Relaxed point defects in Zn2ScSbO6 (R3)

Each is one defect in a periodic cell, named by the atoms that it adds and removes. Nearby atoms may have rearranged, and its site needn't be the most stable one. Unless it was free, the lattice is the bulk crystal's, which may come from another functional.

Zn in place of one Sb atom (O48Sb7Sc8Zn17, charge -2, atomic moments summing to 0.9 μB), loosely relaxed in r2SCAN:
80
Lattice="-5.2301 -9.0588 0 -10.4602 0 0 -5.2301 -3.0196 -9.359" pbc="T T T"
Sb -13.1 -10.576 -8.863
Sb -18.305 -10.549 -8.866
Sb -15.671 -6.06 -8.866
Zn -10.458 -6.043 -8.797
O -11.389 -10.722 -7.865
O -11.527 -7.48 -7.874
O -8.673 -6.252 -7.861
O -5.937 -4.505 -7.864
O -11.177 -4.412 -7.879
O -14.048 -2.9 -7.862
O -16.63 -10.714 -7.834
O -13.807 -9.064 -7.825
O -8.58 -9.056 -7.823
O -16.621 -7.435 -7.826
O -14.006 -6.168 -7.829
O -8.795 -2.91 -7.827
Zn -10.49 -9.018 -7.311
Zn -7.865 -4.585 -7.327
Zn -13.032 -4.531 -7.313
Zn -15.693 -9.071 -7.197
Sc -13.051 -7.544 -6.474
Sc -7.867 -7.515 -6.477
Sc -10.462 -3.054 -6.461
Sc -5.235 -3.022 -6.447
O -14.956 -10.43 -5.456
O -9.726 -10.433 -5.451
O -17.239 -9.015 -5.461
O -12.031 -9.009 -5.423
O -14.871 -7.737 -5.448
O -9.657 -7.736 -5.441
O -12.332 -5.885 -5.446
O -7.098 -5.911 -5.415
O -14.631 -4.478 -5.449
O -9.395 -4.5 -5.443
O -12.245 -3.193 -5.418
O -7.024 -3.206 -5.447
Zn -18.309 -10.56 -4.806
Zn -13.082 -10.574 -4.804
Zn -15.682 -6.04 -4.8
Zn -10.462 -6.042 -4.791
Sb -15.694 -9.06 -4.196
Sb -10.465 -9.068 -4.187
Sb -13.085 -4.522 -4.185
Sb -7.836 -4.528 -4.184
O -14.01 -9.205 -3.183
O -8.749 -9.197 -3.201
O -11.172 -7.516 -3.162
O -5.949 -7.531 -3.176
O -14.049 -5.942 -3.192
O -8.828 -5.915 -3.16
O -11.389 -4.692 -3.163
O -6.159 -4.676 -3.172
O -8.595 -2.981 -3.21
O -3.339 -3.002 -3.169
O -11.428 -1.389 -3.179
O -6.2 -1.382 -3.176
Zn -13.076 -7.564 -2.549
Zn -7.84 -7.542 -2.549
Zn -10.477 -3.023 -2.547
Zn -5.24 -3.01 -2.288
Sc -5.238 -6.015 -1.77
Sc -7.832 -1.531 -1.771
Sc -2.633 -1.523 -1.768
Sc -10.463 -6.039 -1.733
O -6.815 -2.931 -0.858
O -12.351 -8.872 -0.797
O -7.115 -8.921 -0.766
O -14.638 -7.493 -0.762
O -7.062 -6.253 -0.789
O -4.509 -4.418 -0.825
O -11.972 -2.989 -0.793
O -9.642 -1.698 -0.765
O -4.369 -1.688 -0.83
O -9.445 -7.54 -0.737
O -12.269 -6.167 -0.73
O -9.669 -4.411 -0.739
Zn -15.694 -9.062 -0.131
Zn -7.715 -4.471 -0.12
Zn -2.709 -4.445 -0.089
Zn -5.257 -0.12 -0.114

Sc in place of one O atom (O47Sb8Sc9Zn16, charge +1), loosely relaxed in r2SCAN:
80
Lattice="-5.2301 -9.0588 0 -10.4602 0 0 -5.2301 -3.0196 -9.359" pbc="T T T"
Sb -10.542 -5.888 -9.333
Sb -18.355 -10.567 -8.841
Sb -13.091 -10.585 -8.839
Sb -15.675 -6.028 -8.838
O -16.631 -10.731 -7.866
O -13.952 -6.173 -7.879
O -8.914 -2.954 -7.897
O -11.426 -10.809 -7.832
O -13.838 -9.078 -7.811
O -8.596 -9.022 -7.826
O -16.621 -7.443 -7.823
O -5.903 -4.492 -7.845
O -14.045 -2.912 -7.839
O -11.532 -7.564 -7.695
O -8.599 -6.214 -7.679
Zn -12.732 -4.463 -7.587
Zn -10.504 -9.174 -7.285
Zn -7.777 -4.484 -7.293
Zn -15.717 -9.078 -7.198
Sc -10.494 -6.052 -6.777
Sc -5.169 -3.079 -6.465
Sc -13.185 -7.572 -6.411
Sc -7.76 -7.585 -6.402
Sc -10.514 -2.909 -6.379
O -9.766 -10.375 -5.505
O -17.211 -9.092 -5.454
O -9.546 -4.578 -5.457
O -7.089 -3.279 -5.531
O -14.924 -10.385 -5.434
O -12.06 -8.976 -5.398
O -14.945 -7.709 -5.408
O -9.699 -7.579 -5.424
O -7.144 -5.962 -5.351
O -14.634 -4.489 -5.398
O -12.208 -5.997 -5.33
O -12.208 -3.174 -5.331
Zn -13.047 -10.596 -4.865
Zn -7.9 -10.567 -4.808
Zn -5.258 -6.016 -4.759
Sb -10.489 -9.032 -4.205
Zn -10.486 -6.043 -4.21
Sb -13.067 -4.541 -4.2
Sb -7.891 -4.545 -4.206
Sb -15.704 -9.048 -4.148
O -8.746 -9.173 -3.289
O -8.633 -2.971 -3.289
O -6.258 -1.408 -3.28
O -14.054 -5.926 -3.19
O -6.181 -4.697 -3.225
O -3.329 -2.965 -3.226
O -14.024 -9.162 -3.149
O -5.985 -7.53 -3.13
O -8.833 -5.862 -3.062
O -11.413 -1.378 -3.132
O -11.162 -7.574 -3.03
O -11.447 -4.674 -3.042
Zn -5.242 -3.031 -2.934
Zn -13.104 -7.522 -2.526
Zn -7.88 -7.547 -2.522
Zn -10.469 -3.012 -2.513
Sc -7.91 -1.478 -1.852
Sc -5.258 -6.032 -1.78
Sc -2.586 -1.507 -1.821
Sc -10.508 -5.998 -1.556
O -6.919 -3.072 -1.05
O -4.49 -1.483 -1.078
O -4.434 -4.349 -0.933
O -7.148 -8.913 -0.773
O -14.663 -7.489 -0.751
O -9.377 -7.462 -0.763
O -9.661 -1.7 -0.788
O -12.378 -8.936 -0.741
O -12.31 -6.208 -0.701
O -7.001 -6.215 -0.681
O -9.72 -4.359 -0.741
O -12.047 -2.94 -0.699
Zn -15.721 -9.066 -0.179
Zn -10.487 -8.954 -0.152
Zn -7.85 -4.537 -0.047
Zn -2.663 -4.484 -0.021

Sc in place of one O atom (O47Sb8Sc9Zn16, charge +3), loosely relaxed in r2SCAN:
80
Lattice="-5.2301 -9.0588 0 -10.4602 0 0 -5.2301 -3.0196 -9.359" pbc="T T T"
Sb -10.614 -5.814 -9.211
Sb -13.084 -10.602 -8.857
Sb -18.328 -10.588 -8.834
Sb -15.693 -6.02 -8.847
O -16.607 -10.795 -7.858
O -13.945 -6.175 -7.873
O -8.904 -2.98 -7.916
O -11.434 -10.792 -7.833
O -13.828 -9.08 -7.837
O -8.563 -9.029 -7.824
O -11.442 -7.514 -7.76
O -16.615 -7.438 -7.821
O -8.731 -6.245 -7.761
O -5.907 -4.507 -7.813
O -14.124 -2.873 -7.846
Zn -10.469 -9.181 -7.336
Zn -7.792 -4.544 -7.322
Zn -15.718 -9.096 -7.235
Zn -13.318 -4.486 -7.121
Sc -10.414 -6.205 -6.595
Sc -13.184 -7.638 -6.445
Sc -7.701 -7.606 -6.427
Sc -5.293 -3.009 -6.427
Sc -10.377 -2.853 -6.369
O -12.255 -3.308 -5.596
O -9.747 -10.364 -5.503
O -17.197 -9.103 -5.473
O -12.203 -5.946 -5.46
O -9.572 -4.592 -5.453
O -14.61 -4.503 -5.471
O -7.143 -3.237 -5.529
O -14.888 -10.36 -5.441
O -12.005 -8.948 -5.413
O -14.924 -7.698 -5.414
O -9.624 -7.581 -5.352
O -7.163 -5.908 -5.428
Zn -18.325 -10.609 -4.867
Zn -13.024 -10.545 -4.792
Zn -5.275 -6.012 -4.778
Sb -10.461 -9.05 -4.173
Sb -13.06 -4.541 -4.202
Sb -7.877 -4.527 -4.199
Sb -15.697 -9.031 -4.15
Zn -10.459 -6.027 -4.131
O -8.738 -9.175 -3.25
O -6.14 -4.68 -3.261
O -8.628 -2.967 -3.277
O -3.297 -2.943 -3.305
O -6.247 -1.409 -3.256
O -14.011 -9.168 -3.161
O -14.035 -5.899 -3.189
O -11.422 -1.415 -3.213
O -5.974 -7.505 -3.15
O -11.441 -4.65 -3.07
O -11.17 -7.563 -3.033
O -8.798 -5.839 -3.041
Zn -5.206 -3.018 -2.798
Zn -13.119 -7.521 -2.527
Zn -7.861 -7.539 -2.532
Zn -10.451 -2.995 -2.494
Sc -5.251 -6.005 -1.77
Sc -7.917 -1.487 -1.829
Sc -2.565 -1.501 -1.832
Sc -10.506 -5.983 -1.531
O -4.47 -1.555 -1.062
O -6.923 -3.064 -1.01
O -7.125 -8.928 -0.772
O -14.619 -7.476 -0.776
O -9.356 -7.449 -0.784
O -4.526 -4.272 -0.831
O -9.688 -1.694 -0.793
O -12.36 -8.998 -0.681
O -12.293 -6.215 -0.687
O -6.982 -6.232 -0.693
O -9.722 -4.35 -0.728
O -12.058 -2.958 -0.705
Zn -10.454 -8.945 -0.311
Zn -15.696 -9.038 -0.178
Zn -7.856 -4.565 -0.124
Zn -2.701 -4.495 -0.066

Sc in place of one O atom (O47Sb8Sc9Zn16, charge +5), loosely relaxed in r2SCAN:
80
Lattice="-5.2301 -9.0588 0 -10.4602 0 0 -5.2301 -3.0196 -9.359" pbc="T T T"
Sb -13.076 -10.578 -8.851
Sb -18.331 -10.614 -8.814
Sb -15.693 -5.981 -8.843
O -13.813 -9.013 -7.869
O -8.572 -8.979 -7.872
O -16.689 -7.415 -7.873
O -11.318 -7.296 -7.923
O -8.996 -6.009 -7.894
O -8.928 -2.93 -7.869
O -16.629 -10.749 -7.793
O -11.444 -10.734 -7.815
O -13.973 -6.143 -7.831
O -5.921 -4.475 -7.815
O -14.166 -2.836 -7.811
Zn -10.462 -9.153 -7.291
Zn -15.712 -9.05 -7.265
Zn -7.792 -4.472 -7.311
Zn -13.41 -4.447 -7.073
Sc -10.443 -6.146 -6.466
Sc -7.707 -7.657 -6.423
Sc -13.249 -7.599 -6.431
Sc -5.329 -2.967 -6.433
Sc -10.399 -2.789 -6.319
O -12.28 -3.329 -5.586
O -9.733 -10.348 -5.487
O -17.216 -9.101 -5.463
O -11.945 -8.904 -5.513
O -14.975 -7.699 -5.456
O -12.228 -5.945 -5.459
O -7.232 -5.861 -5.529
O -7.155 -3.204 -5.49
O -14.855 -10.323 -5.426
O -9.611 -7.555 -5.378
O -9.62 -4.558 -5.405
O -14.665 -4.458 -5.43
Zn -13.089 -1.569 -4.851
Zn -13.009 -10.498 -4.775
Zn -5.324 -6.003 -4.847
Sb -10.457 -9.029 -4.178
Sb -13.097 -4.543 -4.173
Sb -7.905 -4.525 -4.197
Sb -15.694 -9.042 -4.143
Zn -10.517 -5.984 -4.053
O -14.062 -5.97 -3.268
O -6.167 -4.71 -3.267
O -3.331 -2.935 -3.278
O -6.255 -1.382 -3.263
O -13.988 -9.176 -3.16
O -8.772 -9.188 -3.209
O -6.019 -7.525 -3.198
O -8.6 -2.997 -3.194
O -11.431 -1.426 -3.217
Zn -5.255 -3.022 -3.098
O -11.171 -7.569 -3.048
O -8.809 -5.861 -3.047
O -11.498 -4.642 -3.013
Zn -7.886 -7.563 -2.529
Zn -13.104 -7.518 -2.513
Zn -10.447 -2.993 -2.484
Sc -5.258 -6.144 -1.842
Sc -7.873 -1.49 -1.779
Sc -2.577 -1.487 -1.818
Sc -10.432 -6.024 -1.507
O -4.252 -4.543 -0.984
O -6.809 -3.05 -0.857
O -4.452 -1.635 -0.855
O -7.122 -8.92 -0.754
O -14.589 -7.531 -0.796
O -9.354 -7.509 -0.763
O -9.662 -1.69 -0.783
O -12.231 -6.356 -0.734
O -6.975 -6.211 -0.699
O -9.742 -4.344 -0.706
O -12.054 -2.929 -0.703
O -12.329 -9.09 -0.544
Zn -15.699 -9.046 -0.176
Zn -10.435 -9.004 -0.189
Zn -12.899 -4.618 -0.192
Zn -7.884 -4.554 -0.155
Sb -5.11 -3.215 -0.006

Sc in place of one O atom (O47Sb8Sc9Zn16, charge -1), loosely relaxed in r2SCAN:
80
Lattice="-5.2301 -9.0588 0 -10.4602 0 0 -5.2301 -3.0196 -9.359" pbc="T T T"
Sb -13.094 -10.601 -8.969
Sb -15.721 -5.991 -8.895
Sb -10.468 -6.093 -8.829
Sb -18.325 -10.561 -8.65
O -13.967 -9.157 -7.979
O -8.748 -6.254 -7.856
O -6.007 -4.454 -7.896
O -8.819 -2.924 -7.9
O -11.453 -10.74 -7.849
O -11.306 -7.488 -7.771
O -16.608 -7.365 -7.779
O -14.092 -5.921 -7.845
O -11.113 -4.549 -7.792
O -14.116 -2.916 -7.784
O -16.645 -10.731 -7.707
O -8.604 -9.025 -7.73
Zn -7.887 -4.572 -7.322
Sc -13.206 -7.535 -7.15
Zn -12.985 -4.448 -7.231
Zn -15.753 -9.061 -7.041
Zn -10.493 -9.108 -7.021
Sc -7.86 -7.533 -6.37
Sc -5.253 -3.128 -6.404
Sc -10.43 -3.03 -6.427
Zn -12.914 -10.212 -5.754
O -14.614 -7.701 -5.568
O -14.885 -10.502 -5.526
O -9.685 -10.54 -5.471
O -17.189 -8.999 -5.451
O -12.329 -5.997 -5.468
O -7.115 -5.77 -5.488
O -12.325 -3.306 -5.529
O -9.586 -7.721 -5.404
O -9.403 -4.472 -5.42
O -7.044 -3.063 -5.41
O -14.728 -4.55 -5.314
Zn -18.27 -10.592 -4.855
Zn -15.733 -6.222 -4.922
Zn -10.395 -6.062 -4.766
Sc -12.814 -7.796 -4.464
Sb -13.077 -4.584 -4.189
Sb -7.848 -4.415 -4.211
Sb -10.516 -9.298 -4.07
Sb -15.692 -9.221 -4.001
O -6.079 -7.271 -3.281
O -11.673 -1.663 -3.272
O -8.752 -9.268 -3.175
O -13.949 -6.091 -3.199
O -11.388 -4.658 -3.19
O -13.392 -9.056 -3.083
O -11.281 -7.234 -3.061
O -8.803 -5.814 -3.108
O -3.325 -3.119 -3.13
O -6.311 -4.642 -2.994
O -8.566 -3.083 -2.96
O -5.998 -1.608 -2.802
Zn -7.924 -7.554 -2.731
Zn -5.109 -3.218 -2.468
Zn -10.494 -3.028 -2.538
Zn -12.993 -7.469 -1.955
Sc -5.257 -6.125 -1.821
Sc -2.649 -1.558 -1.778
Sc -7.749 -1.497 -1.777
Sc -10.484 -6.012 -1.726
Zn -7.842 -4.513 -1.191
O -9.415 -7.576 -0.858
O -9.705 -1.663 -0.852
O -7.072 -8.925 -0.848
O -7.017 -6.223 -0.767
O -9.741 -4.353 -0.751
O -4.524 -4.422 -0.787
O -14.622 -7.47 -0.655
O -12.059 -3.003 -0.735
O -6.863 -2.969 -0.574
O -4.343 -1.744 -0.638
O -12.343 -8.926 -0.538
O -12.231 -6.199 -0.544
Zn -15.693 -9.06 -0.089
Zn -5.209 -0.059 -0.094
Zn -2.658 -4.512 -0.027

Sc in place of one O atom (O47Sb8Sc9Zn16, charge -3), loosely relaxed in r2SCAN:
80
Lattice="-5.2301 -9.0588 0 -10.4602 0 0 -5.2301 -3.0196 -9.359" pbc="T T T"
Sb -13.095 -10.563 -8.98
Sb -18.354 -10.489 -8.873
Sb -10.424 -6.165 -8.728
Sb -15.709 -6.036 -8.723
O -13.159 -5.508 -8.453
O -14.122 -9.164 -8.068
O -16.919 -7.633 -8.018
O -6.055 -4.167 -7.96
O -8.696 -8.999 -7.907
O -8.805 -2.834 -7.905
O -14.19 -2.748 -7.878
O -8.576 -6.14 -7.818
O -10.873 -4.316 -7.781
O -16.749 -10.696 -7.72
O -11.725 -10.471 -7.501
Zn -12.727 -3.909 -7.394
Zn -10.487 -8.832 -7.264
Zn -7.869 -4.461 -7.345
Zn -15.899 -9.001 -7.168
O -12.096 -7.806 -6.942
Sc -13.473 -6.411 -6.741
Sc -7.844 -7.538 -6.485
Sc -10.323 -2.973 -6.363
Sc -5.266 -3.044 -6.429
Sc -13.198 -9.268 -6.28
O -14.659 -7.76 -5.842
O -14.526 -4.67 -5.614
O -9.688 -10.553 -5.476
O -17.196 -8.999 -5.475
O -9.621 -7.824 -5.529
O -7.01 -5.939 -5.469
O -12.238 -3.147 -5.462
O -14.556 -10.548 -5.409
O -12.165 -5.774 -5.359
O -9.333 -4.518 -5.428
O -6.967 -3.188 -5.301
Zn -7.856 -10.488 -4.821
Zn -10.367 -6.168 -4.828
Zn -15.658 -6.196 -4.706
Sb -10.661 -9.208 -4.246
Sb -7.787 -4.618 -4.189
Sb -13.026 -4.512 -4.186
Zn -7.759 -1.749 -4.097
Sb -15.699 -9.068 -3.944
O -8.881 -9.324 -3.262
O -14.051 -6.013 -3.3
O -6.076 -4.773 -3.253
O -11.112 -7.473 -3.19
O -8.833 -5.973 -3.223
O -3.367 -3.051 -3.207
O -11.577 -1.528 -3.188
O -6.165 -7.389 -3.08
O -11.427 -4.627 -3.062
O -8.542 -3.198 -3.028
O -13.624 -9.357 -2.876
O -6.088 -1.508 -2.894
Zn -8.028 -7.691 -2.722
Zn -12.996 -7.567 -2.613
Zn -5.178 -3.164 -2.451
Zn -10.46 -3.009 -2.399
Sc -10.47 -6.038 -1.801
Sc -5.227 -6.046 -1.76
Sc -2.674 -1.567 -1.768
Sc -7.747 -1.61 -1.338
O -6.594 -3.226 -1.032
O -9.358 -7.591 -0.933
O -12.283 -6.304 -0.855
O -4.313 -4.483 -0.919
O -9.737 -1.743 -0.9
O -7.077 -8.891 -0.826
O -14.662 -7.545 -0.794
O -9.743 -4.436 -0.797
O -11.998 -2.907 -0.717
O -4.339 -1.791 -0.661
O -6.907 -6.123 -0.564
O -12.281 -8.971 -0.494
Zn -7.89 -4.455 -0.337
Zn -13.013 -4.501 -0.194
Zn -10.432 -0.084 -0.212
Zn -5.14 -0.08 -0.08

Sc in place of one O atom (O47Sb8Sc9Zn16, charge +2, atomic moments summing to 0.7 μB), loosely relaxed in r2SCAN:
80
Lattice="-5.2301 -9.0588 0 -10.4602 0 0 -5.2301 -3.0196 -9.359" pbc="T T T"
Sb -10.585 -5.848 -9.278
Sb -18.339 -10.583 -8.838
Sb -13.085 -10.591 -8.846
Sb -15.687 -6.024 -8.839
O -16.614 -10.765 -7.864
O -13.956 -6.18 -7.868
O -8.911 -2.966 -7.911
O -11.427 -10.803 -7.835
O -13.836 -9.081 -7.822
O -8.578 -9.031 -7.826
O -16.626 -7.443 -7.828
O -5.91 -4.498 -7.834
O -14.077 -2.89 -7.829
O -11.492 -7.543 -7.723
O -8.664 -6.229 -7.718
Zn -10.486 -9.178 -7.308
Zn -13.023 -4.48 -7.306
Zn -7.787 -4.512 -7.318
Zn -15.722 -9.082 -7.208
Sc -10.465 -6.104 -6.693
Sc -5.224 -3.052 -6.45
Sc -13.183 -7.613 -6.426
Sc -7.74 -7.591 -6.415
Sc -10.443 -2.881 -6.373
O -9.757 -10.368 -5.505
O -17.203 -9.094 -5.465
O -9.552 -4.58 -5.452
O -14.583 -4.513 -5.483
O -7.106 -3.26 -5.531
O -12.23 -3.23 -5.452
O -14.906 -10.378 -5.429
O -12.04 -8.969 -5.401
O -14.935 -7.705 -5.409
O -9.674 -7.572 -5.398
O -12.203 -5.982 -5.375
O -7.148 -5.936 -5.39
Zn -18.342 -10.585 -4.834
Zn -13.034 -10.58 -4.824
Zn -5.257 -6.004 -4.781
Sb -10.478 -9.038 -4.193
Zn -10.471 -6.038 -4.173
Sb -13.064 -4.541 -4.205
Sb -7.882 -4.537 -4.206
Sb -15.701 -9.038 -4.148
O -8.744 -9.172 -3.273
O -8.625 -2.969 -3.282
O -3.319 -2.956 -3.269
O -6.253 -1.404 -3.265
O -14.054 -5.904 -3.192
O -6.154 -4.687 -3.249
O -11.416 -1.396 -3.169
O -14.02 -9.157 -3.146
O -5.979 -7.518 -3.135
O -8.814 -5.85 -3.053
O -11.445 -4.663 -3.057
O -11.166 -7.569 -3.03
Zn -5.228 -3.019 -2.871
Zn -13.112 -7.508 -2.535
Zn -7.87 -7.544 -2.529
Zn -10.457 -3.007 -2.505
Sc -5.255 -6.018 -1.775
Sc -7.914 -1.477 -1.838
Sc -2.577 -1.507 -1.829
Sc -10.506 -5.99 -1.546
O -4.48 -1.519 -1.074
O -6.927 -3.072 -1.032
O -4.486 -4.309 -0.873
O -7.141 -8.92 -0.775
O -14.639 -7.487 -0.763
O -9.363 -7.45 -0.774
O -9.674 -1.695 -0.785
O -12.36 -8.983 -0.693
O -12.306 -6.221 -0.706
O -6.992 -6.221 -0.687
O -9.724 -4.352 -0.735
O -12.053 -2.952 -0.705
Zn -15.714 -9.051 -0.191
Zn -10.459 -8.944 -0.231
Zn -7.858 -4.551 -0.083
Zn -2.684 -4.495 -0.043

Sc in place of one O atom (O47Sb8Sc9Zn16, charge +4, atomic moments summing to 0.7 μB), loosely relaxed in r2SCAN:
80
Lattice="-5.2301 -9.0588 0 -10.4602 0 0 -5.2301 -3.0196 -9.359" pbc="T T T"
Sb -10.469 -6.038 -9.248
Sb -18.331 -10.603 -8.824
Sb -13.081 -10.596 -8.85
Sb -15.693 -6.001 -8.848
O -13.821 -9.047 -7.854
O -16.661 -7.427 -7.86
O -13.956 -6.159 -7.86
O -8.918 -2.962 -7.886
O -16.617 -10.774 -7.825
O -11.439 -10.76 -7.824
O -8.567 -9.012 -7.846
O -11.381 -7.417 -7.835
O -8.843 -6.156 -7.834
O -5.912 -4.491 -7.817
O -14.143 -2.857 -7.828
Zn -10.468 -9.162 -7.307
Zn -7.788 -4.512 -7.322
Zn -15.718 -9.067 -7.246
Zn -13.36 -4.467 -7.1
Sc -10.433 -6.152 -6.521
Sc -13.209 -7.615 -6.447
Sc -7.717 -7.629 -6.442
Sc -5.309 -2.986 -6.428
Sc -10.391 -2.816 -6.339
O -12.268 -3.318 -5.591
O -9.735 -10.353 -5.494
O -17.206 -9.088 -5.475
O -11.972 -8.927 -5.469
O -12.215 -5.946 -5.454
O -7.202 -5.881 -5.488
O -14.635 -4.484 -5.456
O -7.147 -3.212 -5.507
O -14.871 -10.338 -5.435
O -14.941 -7.694 -5.438
O -9.624 -7.562 -5.376
O -9.598 -4.571 -5.423
Zn -18.319 -10.609 -4.864
Zn -13.015 -10.514 -4.779
Zn -5.304 -6.007 -4.818
Sb -15.693 -9.033 -4.151
Sb -10.458 -9.037 -4.177
Sb -13.083 -4.538 -4.186
Sb -7.887 -4.521 -4.201
Zn -10.491 -5.999 -4.087
O -6.152 -4.697 -3.267
O -3.32 -2.935 -3.292
O -6.246 -1.388 -3.251
O -13.997 -9.173 -3.161
O -8.755 -9.172 -3.226
O -5.991 -7.511 -3.179
O -14.049 -5.93 -3.22
O -8.612 -2.978 -3.236
O -11.428 -1.417 -3.224
O -11.171 -7.563 -3.043
O -8.803 -5.847 -3.047
O -11.474 -4.643 -3.042
Zn -5.238 -3.018 -2.927
Zn -13.11 -7.521 -2.514
Zn -7.866 -7.543 -2.525
Zn -10.451 -2.994 -2.494
Sc -5.252 -6.073 -1.806
Sc -7.89 -1.49 -1.799
Sc -2.569 -1.493 -1.829
Sc -10.47 -6.015 -1.516
O -6.855 -3.079 -0.951
O -4.404 -4.408 -0.888
O -4.448 -1.597 -0.946
O -7.125 -8.929 -0.76
O -14.606 -7.506 -0.787
O -9.367 -7.488 -0.759
O -9.672 -1.692 -0.79
O -12.27 -6.286 -0.716
O -6.992 -6.235 -0.71
O -9.735 -4.35 -0.721
O -12.049 -2.943 -0.715
O -12.345 -9.043 -0.615
Zn -15.699 -9.044 -0.18
Zn -10.448 -8.99 -0.214
Zn -7.877 -4.57 -0.154
Zn -13.034 -4.557 -0.147

Sc in place of one O atom (O47Sb8Sc9Zn16, charge -2, atomic moments summing to 0.9 μB), loosely relaxed in r2SCAN:
80
Lattice="-5.2301 -9.0588 0 -10.4602 0 0 -5.2301 -3.0196 -9.359" pbc="T T T"
Sb -13.157 -10.48 -9.212
Sb -18.357 -10.503 -8.835
Sb -15.733 -5.998 -8.664
Sb -10.535 -6.303 -8.585
Zn -8.005 -4.484 -8.224
O -13.902 -9.065 -7.969
O -16.892 -7.642 -7.957
O -13.288 -6.169 -8.043
O -11.57 -10.565 -7.949
O -8.662 -8.985 -7.886
O -11.079 -4.401 -7.942
O -6.16 -4.111 -7.939
O -14.089 -2.92 -7.919
O -16.741 -10.681 -7.756
O -8.756 -2.678 -7.845
O -8.687 -6.185 -7.749
Zn -12.96 -4.411 -7.282
Zn -15.805 -9.038 -7.212
Zn -10.421 -9.04 -7.133
Sc -5.161 -3.084 -6.483
Sc -10.512 -3.038 -6.53
Sc -13.1 -10.426 -6.439
Sc -7.799 -7.469 -6.441
Sc -13.212 -7.262 -6.441
O -12.06 -8.779 -6.039
O -9.646 -10.454 -5.702
O -14.892 -10.44 -5.566
O -14.929 -7.691 -5.57
O -14.578 -4.561 -5.536
O -12.293 -3.195 -5.509
O -17.213 -8.968 -5.413
O -9.591 -7.693 -5.448
O -12.231 -5.823 -5.412
O -7.074 -5.805 -5.438
O -9.421 -4.341 -5.368
O -6.963 -2.879 -5.307
Zn -18.299 -10.512 -4.943
Zn -15.701 -6.039 -4.753
Zn -10.376 -6.004 -4.78
Sb -10.445 -9.032 -4.151
Sb -13.051 -4.491 -4.19
Sb -7.829 -4.45 -4.227
Sb -15.618 -9.1 -4.128
Zn -7.218 -1.521 -3.879
O -8.674 -9.197 -3.264
O -6.112 -4.622 -3.256
O -5.937 -7.377 -3.208
O -11.13 -7.328 -3.222
O -14.027 -5.92 -3.226
O -8.805 -5.843 -3.205
O -3.404 -2.986 -3.238
O -11.471 -1.55 -3.243
O -13.656 -9.251 -3.13
O -11.421 -4.567 -3.12
O -8.425 -2.971 -3.051
Zn -7.828 -7.502 -2.951
Zn -12.984 -7.506 -2.53
Zn -10.384 -2.974 -2.39
O -5.911 -1.331 -2.38
Zn -5.181 -3.129 -2.305
Sc -2.6 -1.565 -1.887
Sc -10.521 -5.961 -1.796
Sc -5.196 -6.019 -1.798
Sc -7.823 -1.541 -1.385
O -7.135 -8.855 -0.949
O -9.549 -7.562 -0.896
O -7.063 -6.061 -0.865
O -9.783 -4.34 -0.851
O -14.694 -7.487 -0.754
O -12.32 -6.238 -0.822
O -4.418 -4.409 -0.826
O -6.649 -3.079 -0.784
O -9.716 -1.638 -0.833
O -12.382 -8.843 -0.677
O -12.04 -2.876 -0.674
O -4.095 -1.759 -0.454
Zn -5.277 -0.237 -0.503
Zn -7.959 -4.415 -0.276
Zn -5.299 -9.05 -0.149
Zn -13.049 -4.493 -0.136

Sc in place of one Sb atom (O48Sb7Sc9Zn16, charge -2), loosely relaxed in r2SCAN:
80
Lattice="-5.2301 -9.0588 0 -10.4602 0 0 -5.2301 -3.0196 -9.359" pbc="T T T"
Sb -13.098 -10.577 -8.865
Sb -18.302 -10.55 -8.864
Sb -15.674 -6.056 -8.866
Sc -10.462 -6.04 -8.797
O -11.394 -10.734 -7.86
O -5.928 -4.505 -7.858
O -14.055 -2.887 -7.855
O -16.633 -10.685 -7.835
O -13.815 -9.069 -7.829
O -8.578 -9.04 -7.837
O -11.533 -7.517 -7.834
O -16.623 -7.432 -7.831
O -13.998 -6.174 -7.841
O -8.646 -6.232 -7.836
O -11.205 -4.372 -7.835
O -8.803 -2.913 -7.838
Zn -10.483 -9.05 -7.272
Zn -7.841 -4.557 -7.273
Zn -13.056 -4.519 -7.267
Zn -15.693 -9.062 -7.198
Sc -13.056 -7.562 -6.471
Sc -7.849 -7.524 -6.47
Sc -10.481 -3.037 -6.47
Sc -5.232 -3.02 -6.45
O -14.956 -10.423 -5.453
O -9.728 -10.427 -5.456
O -17.239 -9.012 -5.453
O -14.627 -4.477 -5.454
O -7.025 -3.209 -5.451
O -12.032 -9.016 -5.412
O -14.877 -7.738 -5.449
O -9.651 -7.735 -5.441
O -12.336 -5.889 -5.448
O -7.095 -5.908 -5.416
O -9.396 -4.493 -5.443
O -12.25 -3.188 -5.407
Zn -18.309 -10.555 -4.802
Zn -13.086 -10.578 -4.8
Zn -15.678 -6.041 -4.798
Zn -10.464 -6.041 -4.811
Sb -15.692 -9.06 -4.191
Sb -10.464 -9.065 -4.184
Sb -13.081 -4.526 -4.183
Sb -7.84 -4.529 -4.183
O -14.008 -9.207 -3.179
O -8.745 -9.194 -3.213
O -11.173 -7.519 -3.163
O -5.947 -7.529 -3.178
O -14.048 -5.951 -3.209
O -8.824 -5.916 -3.161
O -11.387 -4.691 -3.164
O -6.16 -4.673 -3.176
O -8.592 -2.98 -3.209
O -3.339 -3.001 -3.175
O -11.427 -1.388 -3.177
O -6.197 -1.39 -3.176
Zn -13.077 -7.566 -2.545
Zn -7.835 -7.543 -2.547
Zn -10.477 -3.021 -2.548
Zn -5.233 -3.02 -2.347
Sc -5.223 -6.018 -1.77
Sc -7.834 -1.531 -1.771
Sc -2.64 -1.515 -1.771
Sc -10.462 -6.043 -1.743
O -4.491 -4.442 -0.853
O -6.83 -2.95 -0.854
O -4.371 -1.67 -0.856
O -12.351 -8.882 -0.791
O -7.112 -8.918 -0.771
O -14.632 -7.5 -0.764
O -7.055 -6.252 -0.785
O -11.981 -2.984 -0.786
O -9.643 -1.699 -0.767
O -9.435 -7.529 -0.748
O -12.263 -6.185 -0.746
O -9.686 -4.408 -0.75
Zn -15.694 -9.061 -0.139
Zn -7.755 -4.497 -0.122
Zn -2.691 -4.468 -0.119
Zn -5.253 -0.098 -0.123
